Relaxed crystal structures

Zr5Sb3 (P63/mcm), relaxed in r2SCAN:
{"group": "P6_3/mcm", "cell": {"a": 8.506, "c": 5.771}, "sites": [["Zr", "4d", "1/3", "2/3", 0], ["Zr", "6g", 0.2552, 0, 0.25], ["Sb", "6g", 0.614, 0, 0.25]]}

YZrSn (I4/mmm), relaxed in PBEsol:
{"group": "I4/mmm", "cell": {"a": 4.258, "c": 16.538}, "sites": [["Y", "4e", 0, 0, 0.1752], ["Zr", "4c", 0, 0.5, 0], ["Sn", "4e", 0, 0, 0.3672]]}

YZrSb (I4/mmm), relaxed in PBEsol:
{"group": "I4/mmm", "cell": {"a": 4.213, "c": 16.467}, "sites": [["Y", "4e", 0, 0, 0.1773], ["Zr", "4c", 0, 0.5, 0], ["Sb", "4e", 0, 0, 0.3671]]}

ZrPdSb (F-43m), relaxed in r2SCAN:
{"group": "F-43m", "cell": {"a": 6.383}, "sites": [["Zr", "4a", 0, 0, 0], ["Pd", "4c", 0.25, 0.25, 0.25], ["Sb", "4b", 0.5, 0.5, 0.5]]}
